Relaxed structures: amorphous Ga81Zn19 oxide

A learned potential made each cell by melting and quenching, and DFT then relaxed it at 0 K.

A cell of the glass, with its volume free (Ga34O59Zn8), relaxed in r2SCAN+rVV10:
101
Lattice="10.6574 0 0 0 10.6574 0 0 0 10.6574" pbc="T T T"
Ga 1.128 4.894 0.048
O 6.036 7.369 0.147
Zn 9.088 8.177 0.121
O 1.614 9.434 0.098
O 2.63 1.377 0.209
O 4.92 10.201 0.242
O 4.367 3.507 0.69
O 10.163 4.589 0.798
O 8.818 1.931 0.94
Zn 3.666 5.479 1.155
O 9.827 9.787 1.391
O 8.461 6.984 1.544
O 2.041 4.278 1.57
O 6.307 1.737 1.688
Ga 2.784 2.552 1.653
Ga 0.928 9.158 1.76
Ga 5.658 0.042 1.931
Ga 6.669 7.398 1.896
O 6.943 9.341 1.981
O 0.73 7.375 2.122
O 5.238 5.362 2.245
Ga 5.427 3.401 2.274
Zn 0.181 3.68 2.503
O 1.275 1.977 2.611
Ga 8.05 2.139 2.648
Ga 8.598 9.73 2.769
Ga 9.683 6.727 2.885
O 2.065 9.821 3.059
O 4 2.535 3.152
O 3.558 7.546 3.159
O 6.894 3.46 3.411
Ga 1.834 6.659 3.527
O 9.464 2.896 3.611
O 0.264 5.468 3.625
O 4.756 10.6 3.578
O 7.887 0.523 3.672
O 6.261 7.353 3.686
Ga 1.376 0.692 3.845
Ga 4.795 6.185 3.889
O 9.326 8.429 3.851
Ga 3.643 9.19 3.956
O 3.06 5.323 4.067
O 8.591 6.001 4.401
O 10.507 0.096 4.643
Ga 7.394 4.61 4.703
Ga 4.299 1.558 4.766
O 1.253 7.667 5.028
Zn 7.725 7.711 5.071
O 2.624 0.759 5.272
Zn 9.857 1.982 5.26
Ga 10.142 5.082 5.32
Ga 7.257 0.247 5.39
Ga 2.564 4.222 5.435
O 5.784 5.319 5.364
Ga 10.464 8.999 5.399
O 0.834 3.726 5.586
O 3.857 8.747 5.83
O 6.703 9.21 5.774
O 5.747 1.165 5.939
O 3.923 3.045 5.885
O 8.637 3.978 5.956
O 8.499 1.093 6.432
Ga 2.248 8.076 6.544
O 9.162 8.21 6.475
Ga 4.944 4.382 6.77
O 3.281 5.33 6.795
O 1.021 9.472 6.828
Ga 1.696 0.529 6.897
O 10.541 5.725 7.021
Ga 5.342 9.006 6.979
O 0.347 1.76 7.112
O 6.416 3.452 7.478
Zn 0.523 3.812 7.639
Ga 8.067 4.265 7.718
Ga 6.179 1.489 7.801
Ga 9.515 7.032 7.825
Ga 9.358 1.496 8.044
O 7.877 6.067 8.139
O 2.569 7.474 8.199
O 5.36 10.37 8.293
O 5.747 7.839 8.362
O 2.505 0.326 8.547
O 9.411 3.372 8.614
Ga 2.968 5.697 8.626
O 4.815 5.163 8.858
O 7.665 1.367 8.969
O 4.832 2.131 8.963
O 1.721 4.313 9.036
Ga 6.375 6.251 9.311
O 10.188 0.593 9.507
O 10.237 7.427 9.464
Ga 3.997 0.653 9.669
Zn 1.455 7.872 9.703
Ga 5.409 3.611 9.84
Ga 6.036 9.094 9.798
Ga 1.278 0.419 9.989
O 7.003 4.482 10.143
O 7.843 9.492 10.051
Ga 8.537 0.501 10.461
O 2.476 6.279 10.509
Zn 8.753 3.66 10.564

A cell of the glass, with its volume free (Ga34O59Zn8), relaxed in r2SCAN+rVV10:
101
Lattice="10.7182 0 0 0 10.7182 0 0 0 10.7182" pbc="T T T"
O 4.667 3.792 0.025
Zn 5.439 9.007 0.002
Ga 7.638 0.736 0.076
Ga 0.091 2.83 0.249
Ga 3.523 2.393 0.537
O 6.456 7.445 0.489
O 1.361 6.609 0.725
O 3.65 8.664 0.728
O 1.895 3.148 0.82
O 6.143 10.623 0.816
Ga 10.133 9.323 1.009
O 10.38 4.463 1.127
O 9.013 0.12 1.195
O 7.513 4.699 1.186
Ga 6.144 3.347 1.378
O 4.623 2.074 2.014
Zn 6.184 6.331 2.017
O 9.86 7.706 2.048
O 10.353 2.291 2.194
Zn 8.805 3.603 2.31
Ga 5.979 0.791 2.446
Ga 1.011 3.692 2.448
O 7.282 2.145 2.485
Ga 0.702 6.754 2.467
Ga 3.593 8.58 2.547
O 0.344 10.225 2.644
O 5.536 4.536 2.833
Ga 9.584 0.68 2.869
O 5.128 7.828 3.115
O 2.114 7.676 3.335
O 2.261 2.928 3.543
Zn 4.087 3.497 3.512
O 0.78 5.23 3.455
Ga 8.758 7.768 3.613
O 3.28 10.121 3.575
O 8.233 9.468 3.657
O 7.319 6.544 3.755
O 5.875 0.209 4.126
Ga 1.478 10.245 4.053
Zn 7.004 4.591 4.217
O 8.803 3.822 4.34
O 9.215 0.894 4.633
O 4.168 5.974 4.849
O 9.985 7.022 4.774
Ga 5.8 7.234 4.774
Zn 10.242 5.043 5.012
Ga 2.727 7.105 5.018
Ga 4.539 10.003 5.059
Ga 7.661 10.392 5.153
O 1.601 0.953 5.395
Ga 2.038 2.774 5.366
Ga 8.553 2.372 5.532
O 0.872 9.203 5.524
O 3.898 3.135 5.563
O 6.078 8.91 5.661
O 6.311 3.718 5.832
O 3.546 8.557 5.858
O 7.173 1.262 6.139
O 0.869 3.929 6.151
Ga 4.821 4.841 6.175
Ga 5.485 2.05 6.259
Ga 0.044 7.655 6.297
O 6.198 6.247 6.359
O 1.636 6.545 6.387
O 4.42 0.488 6.465
O 8.235 9.499 6.842
Ga 1.173 10.525 6.771
O 9.227 5.368 6.893
O 9.52 2.547 7.09
Ga 6.589 8.923 7.468
Ga 7.586 5.872 7.557
Ga 10.382 4.125 7.664
Zn 3.538 8.591 7.749
O 3.946 4.892 7.847
O 10.539 0.027 7.917
Ga 2.282 5.777 7.991
O 10.476 7.974 8.01
O 2.479 10.32 8.137
O 5.081 2.221 8.157
Ga 4.266 0.55 8.382
O 7.275 7.522 8.445
Ga 9.329 9.367 8.416
Ga 9.557 1.495 8.611
O 5.194 9.551 8.649
O 6.79 4.631 8.743
O 0.94 4.871 8.825
O 2.827 7.302 8.941
Ga 5.124 3.874 8.98
O 8.241 0.303 9.112
O 9.556 3.25 9.508
Ga 1.661 0.144 9.78
O 8.902 5.836 9.786
O 0.345 1.361 9.928
O 3.351 0.957 10.078
Ga 8.014 4.173 10.133
Ga 7.951 7.325 10.205
O 9.113 8.74 10.231
Zn 0.006 5.738 10.355
O 7.09 2.501 10.562
Ga 2.219 7.924 10.551
O 1.056 9.386 10.691

A cell of the glass, with its volume free (Ga34O59Zn8), relaxed in r2SCAN+rVV10:
101
Lattice="10.6024 0 0 0 10.6024 0 0 0 10.6024" pbc="T T T"
O 0.996 5.333 0.095
Ga 9.778 7.923 0.112
O 7.569 2.202 0.161
O 10.18 2.951 0.339
Zn 4.52 5.756 0.359
O 8.797 9.536 0.36
O 1.112 0.348 0.618
O 6.871 7.457 0.585
Ga 4.464 10.234 0.568
Ga 3.745 2.633 0.9
Ga 1.622 9.209 0.995
O 7.668 4.864 1.185
O 3.491 4.408 1.377
Ga 0.448 1.857 1.52
O 3.405 8.995 1.46
O 4.009 1.015 1.694
O 9.588 7.064 1.72
Ga 7.306 3.081 1.76
Ga 1.575 4.883 1.861
O 4.993 6.511 2.114
Zn 8.622 10.185 2.173
O 2.107 6.633 2.373
Ga 6.649 7.452 2.417
O 1.585 3.025 2.456
O 5.665 3.073 2.574
Ga 8.901 5.329 2.552
O 0.742 9.013 2.627
Ga 3.639 7.58 2.713
O 5.964 9.122 2.735
O 10.175 0.992 2.957
O 8.608 3.449 3.043
Ga 0.393 7.137 3.033
Zn 4.704 4.721 3.062
O 0.089 5.216 3.051
O 7.527 0.933 3.243
Zn 3.862 10.438 3.432
O 7.64 6.357 3.531
O 8.488 9.111 3.848
Ga 0.792 10.396 3.842
O 2.279 0.799 4.034
Ga 8.856 1.947 4.044
Ga 2.123 2.667 4.246
O 3.386 8.587 4.199
Ga 6.758 9.98 4.242
Ga 5.396 2.263 4.289
O 3.82 3.287 4.485
O 5.219 0.467 4.646
O 4.951 5.751 4.647
O 0.171 7.404 4.87
Zn 6.707 6.317 5.196
O 2.113 5.179 5.323
Ga 9.529 8.745 5.318
O 6.044 8.377 5.512
O 0.2 10.087 5.535
O 6.515 2.816 5.627
O 1.004 2.587 5.696
Ga 4.19 8.234 5.793
O 9.022 2.132 5.864
Ga 3.823 5.032 5.907
Ga 0.875 6.192 6.106
O 7.665 10.37 6.101
Ga 10.208 3.367 6.61
O 9.958 5.197 6.609
Zn 1.046 0.918 6.663
Ga 7.283 1.478 6.651
O 8.736 7.948 6.783
O 4.09 6.761 6.914
O 3.295 9.431 6.91
O 7.078 5.843 7.008
Ga 7.103 8.833 6.976
O 4.558 4.038 7.274
Zn 6.472 4.052 7.296
Ga 8.774 6.206 7.723
O 1.12 7.082 7.75
Ga 4.072 0.178 7.848
O 2.846 1.605 7.789
Zn 1.547 8.911 7.792
O 5.801 0.711 7.863
O 7.475 2.507 8.247
O 0.768 10.548 8.297
O 10.387 2.84 8.39
Ga 3.492 3.228 8.505
O 2.155 4.565 8.535
Ga 5.039 6.848 8.479
O 6.208 8.414 8.537
O 8.657 4.838 9.149
Ga 1.895 6.379 9.35
O 8.651 7.313 9.36
Ga 1.85 0.804 9.507
Ga 6.262 1.568 9.53
O 5.838 5.522 9.514
Ga 8.821 3.023 9.554
O 3.433 10.348 9.61
Ga 0.865 3.746 9.691
O 3.601 6.974 9.722
O 4.766 2.658 9.881
Ga 7.184 8.934 10.152
O 2.214 2.507 10.262
Ga 7.523 5.881 10.254
O 0.972 8.113 10.27
O 6.148 10.46 10.497

A cell of the glass, with its volume free (Ga34O59Zn8), relaxed in r2SCAN+rVV10:
101
Lattice="10.8048 0 0 0 10.8048 0 0 0 10.8048" pbc="T T T"
Ga 6.476 0.593 0.271
O 4.751 0.122 0.612
O 2.527 1.651 0.737
O 6.705 2.362 0.684
O 8.947 3.445 0.723
O 6.146 5.178 0.887
Ga 7.083 6.729 0.912
O 8.868 6.247 1.004
Ga 1.627 3.297 1.135
Ga 2.67 7.615 1.082
O 10.6 0.301 1.225
Zn 9.059 1.486 1.166
O 3.76 6.177 1.34
O 7.746 0.021 1.488
Ga 10.264 7.435 1.461
Ga 3.189 10.747 1.518
O 1.102 8.301 1.814
O 3.78 8.895 1.8
Ga 6.583 3.709 1.951
Ga 9.561 4.622 2.005
O 6.684 8.091 2.193
O 0.081 3.243 2.427
Ga 0.341 9.924 2.535
Ga 7.912 9.42 2.647
O 2.525 3.954 2.662
O 10.706 5.989 2.667
O 9.6 8.748 2.653
O 2.073 10.757 2.94
Zn 4.015 5.14 3.008
Ga 4.965 8.253 3.024
O 8.062 4.313 3.131
O 5.263 3.587 3.216
Ga 1.19 3.664 3.877
O 4.724 6.713 3.938
O 10.749 0.026 4.238
O 4.909 9.671 4.269
O 7.81 10.001 4.43
Ga 10.704 6.397 4.457
Ga 1.716 0.549 4.618
Zn 6.19 0.214 4.877
Ga 7.962 4.889 4.874
O 6.818 2.037 5.041
O 1.663 2.286 5.093
Ga 5.303 3.362 5.055
O 0.691 4.874 5.144
O 8.897 6.53 5.084
O 1.229 7.497 5.056
Ga 9.325 10.532 5.316
O 3.6 4.46 5.477
O 6.318 4.869 5.671
Zn 5.302 6.513 5.781
O 2.344 10.105 5.812
Zn 2.374 5.985 5.86
Ga 4.069 9.33 5.912
O 4.361 2.008 6.079
O 9.939 9.016 6.211
O 8.803 3.902 6.284
Ga 1.03 8.786 6.324
Ga 2.821 3.03 6.396
O 3.832 7.588 6.503
Ga 8.546 7.774 6.502
Ga 7.813 2.328 6.577
O 9 0.868 6.758
O 5.537 10.285 6.765
O 6.734 7.632 7.029
Ga 5.169 1.162 7.614
Ga 9.004 4.986 7.806
O 1.992 5.97 7.763
O 6.547 2.334 7.894
O 9.314 6.807 7.902
O 1.718 8.633 7.965
O 2.175 3.071 8.07
Ga 6.314 9.18 8.262
Ga 3.196 7.327 8.442
O 8.298 9.349 8.37
Ga 9.248 0.165 8.538
O 3.678 0.836 8.621
Zn 6.304 6.187 8.697
O 10.404 4.36 8.787
Ga 1.477 4.608 8.829
O 7.563 4.756 8.896
O 4.551 8.733 8.878
O 4.482 6.064 9.074
O 0.136 10.583 9.166
O 6.192 10.77 9.339
Ga 8.828 7.835 9.414
O 8.725 1.556 9.609
Zn 3.208 2.388 9.691
Zn 6.54 3.284 9.68
Ga 1.03 8.891 9.653
Ga 4.1 10.263 9.762
Ga 9.714 3.086 9.911
O 7.109 7.55 10.01
O 4.679 3.485 10.098
O 2.21 7.476 10.131
O 0.555 2.522 10.429
O 10.273 8.144 10.448
Ga 0.947 0.737 10.633
O 2.184 4.544 10.566
Ga 4.101 5.13 10.648
O 2.282 10.109 10.607

A cell of the glass, with its volume free (Ga34O59Zn8), relaxed in r2SCAN+rVV10:
101
Lattice="10.7101 0 0 0 10.7101 0 0 0 10.7101" pbc="T T T"
O 1.353 0.758 0.144
Zn 4.836 1.137 0.245
O 7.486 6.132 0.523
O 1.165 8.682 0.703
Ga 10.367 0.713 0.931
O 10.098 4.874 0.891
Ga 1.254 4.719 0.991
Ga 2.526 10.081 0.998
O 3.354 2.401 1.051
O 6.069 2.206 1.193
O 7.712 9.145 1.252
Zn 3.566 6.91 1.45
O 9.261 2.078 1.46
Ga 4.785 3.623 1.548
O 1.762 6.259 1.773
Ga 7.73 7.365 1.871
O 3.672 8.856 1.876
Ga 0.476 7.593 2.104
Ga 7.543 1.96 2.231
O 1.021 3.264 2.152
O 4.807 5.396 2.188
Ga 9.817 3.668 2.335
O 10.383 10.293 2.379
O 9.455 7.246 2.452
O 2.31 0.367 2.722
Ga 2.466 2.239 2.823
Zn 8.669 9.635 2.923
O 7.943 3.61 2.992
O 6.278 7.69 2.975
Ga 4.862 8.877 3.196
O 7.54 0.489 3.311
O 4.184 2.834 3.314
O 1.281 8.307 3.595
Ga 1.022 10.126 3.658
Ga 5.419 6.074 3.817
O 10.116 4.379 4.111
O 4.039 7.444 4.202
O 7.297 5.947 4.363
Ga 8.298 4.427 4.614
O 5.186 10.056 4.594
O 1.747 2.481 4.727
O 8.857 8.801 4.695
Ga 6.686 0.376 4.92
Ga 4.686 2.912 5.048
Ga 2.123 7.401 4.996
O 2.126 5.476 5.1
O 0.315 0.206 5.168
Ga 0.898 4.09 5.176
O 4.926 4.791 5.214
O 6.408 2.196 5.28
Ga 7.747 7.483 5.339
O 2.635 9.699 5.59
Ga 2.106 0.963 5.839
Ga 4.413 8.822 5.968
Ga 9.618 9.932 5.955
O 6.152 7.996 6.094
O 3.855 1.69 6.186
O 0.717 7.784 6.217
Ga 3.649 5.577 6.284
O 7.895 10.665 6.288
O 8.209 4.01 6.383
O 3.381 7.346 6.627
O 8.567 6.699 6.817
O 0.252 4.361 6.945
Ga 7.002 2.646 7.022
Zn 10.445 6.452 7.165
Ga 1.509 9.247 7.152
O 10.384 9.811 7.62
O 2.074 0.449 7.659
O 3.321 4.563 7.744
Ga 7.501 5.367 7.663
O 4.624 9.616 7.723
O 6.066 4.048 7.763
Ga 4.154 0.756 7.86
O 8.586 1.967 7.938
O 6.046 1.267 8.001
Zn 6.354 8.309 7.968
Ga 7.667 0.359 8.134
Ga 9.815 3.357 8.13
Zn 1.589 4.766 8.499
O 6.463 6.541 8.662
Zn 0.292 0.575 8.775
Ga 4.59 3.778 8.832
O 2.001 8.645 8.819
O 8.757 4.695 8.938
O 0.505 2.511 9.03
O 7.37 9.524 9.003
O 0.409 6.171 9.079
O 3.794 2.111 9.16
Zn 3.885 8.706 9.382
Ga 0.7 7.87 9.791
O 9.542 0.058 10.129
O 9.549 7.715 10.14
Ga 2.172 2.34 10.187
O 2.195 4.214 10.258
Ga 9.182 5.853 10.318
Ga 5.835 6.086 10.335
O 4.414 7.211 10.442
Ga 8.559 9.246 10.364
O 3.839 10.399 10.393
O 5.148 4.37 10.471

A cell of the glass, with its volume free (Ga34O59Zn8), relaxed in r2SCAN+rVV10:
101
Lattice="10.7334 0 0 0 10.7334 0 0 0 10.7334" pbc="T T T"
Ga 9.106 1.065 0.11
O 2.003 4.111 0.229
Zn 7.815 8.005 0.206
O 6.495 9.478 0.183
O 10.263 2.581 0.43
Ga 2.836 7.681 0.414
Ga 1.358 2.326 0.497
O 0.749 9.748 0.766
O 7.102 5.027 1.012
O 4.764 3.238 1.103
O 3.878 6.268 1.094
Ga 3.437 4.514 1.376
O 10.185 5.175 1.58
Zn 2.416 10.403 1.555
Ga 5.613 9.926 1.712
O 9.143 0.325 1.774
O 4.236 0.381 1.806
O 8.697 8.037 1.895
O 2.016 1.62 2.012
Ga 9.653 3.459 2.034
O 3.15 8.556 2.039
Ga 6.297 3.833 2.135
O 7.954 2.77 2.212
Ga 10.306 9.512 2.245
Ga 4.026 2.124 2.581
Ga 9.85 6.656 2.601
Ga 4.454 7.003 2.772
O 0.496 7.82 2.757
O 5.802 8.323 2.821
O 3.056 3.804 3.026
Ga 8.046 1.09 3.109
O 6.653 10.613 3.092
O 5.483 5.454 3.179
O 1.058 10.272 3.325
O 5.675 2.568 3.487
O 10.447 2.706 3.546
Ga 7.781 8.328 3.59
Ga 1.084 1.412 3.702
Ga 2.056 8.531 3.733
O 9.149 9.655 3.838
O 8.736 6.675 4.129
O 3.055 6.914 4.081
Ga 5.515 9.848 4.467
O 2.754 1.685 4.58
O 3.65 9.565 4.597
O 8.042 1.65 4.898
Zn 2.891 3.618 4.915
Ga 5.624 5.114 4.941
Ga 10.403 9.929 5.124
O 6.835 8.77 5.16
Ga 6.27 2.278 5.311
O 0.152 0.964 5.359
O 7.24 4.423 5.355
O 0.988 8.655 5.356
O 5.323 0.638 5.562
Ga 9.633 2.373 5.574
Ga 3.46 0.363 5.652
O 4.739 3.621 5.712
Ga 8.549 5.659 5.686
Ga 3.082 6.482 5.879
O 9.842 4.235 5.956
O 2.055 4.882 6.083
O 4.887 6.29 6.146
O 9.481 9.339 6.711
Ga 7.408 8.912 6.894
Ga 0.472 4.943 7.009
O 7.744 6.932 6.953
Ga 0.565 8.049 7.039
O 10.254 6.53 7.198
O 6.485 2.488 7.29
O 2.341 7.31 7.298
O 3.054 10.715 7.375
O 9.62 1.864 7.452
Ga 5.099 3.68 7.553
Zn 5.77 6.724 7.847
O 5.68 8.671 7.773
Ga 9.492 0.072 7.917
O 7.602 10.489 7.907
O 3.576 2.826 8.069
Zn 2.852 8.95 8.159
O 0.88 9.295 8.344
Ga 8.744 6.624 8.547
Ga 6.757 1.235 8.591
Ga 3.467 1.111 8.758
Zn 9.289 3.188 8.796
O 0.445 4.332 8.761
O 5.435 4.973 8.767
Zn 2.147 3.55 8.998
O 8.455 4.852 9.026
O 5.151 0.546 9.276
Ga 5.417 9.393 9.429
O 6.971 6.961 9.556
O 1.99 1.514 9.744
O 9.757 10.544 9.7
O 7.88 2.009 9.836
O 9.447 7.756 9.801
O 3.709 8.8 9.909
Ga 6.846 5.125 10.001
Ga 0.175 8.883 9.99
O 1.275 7.202 10.374
Zn 0.492 5.467 10.591
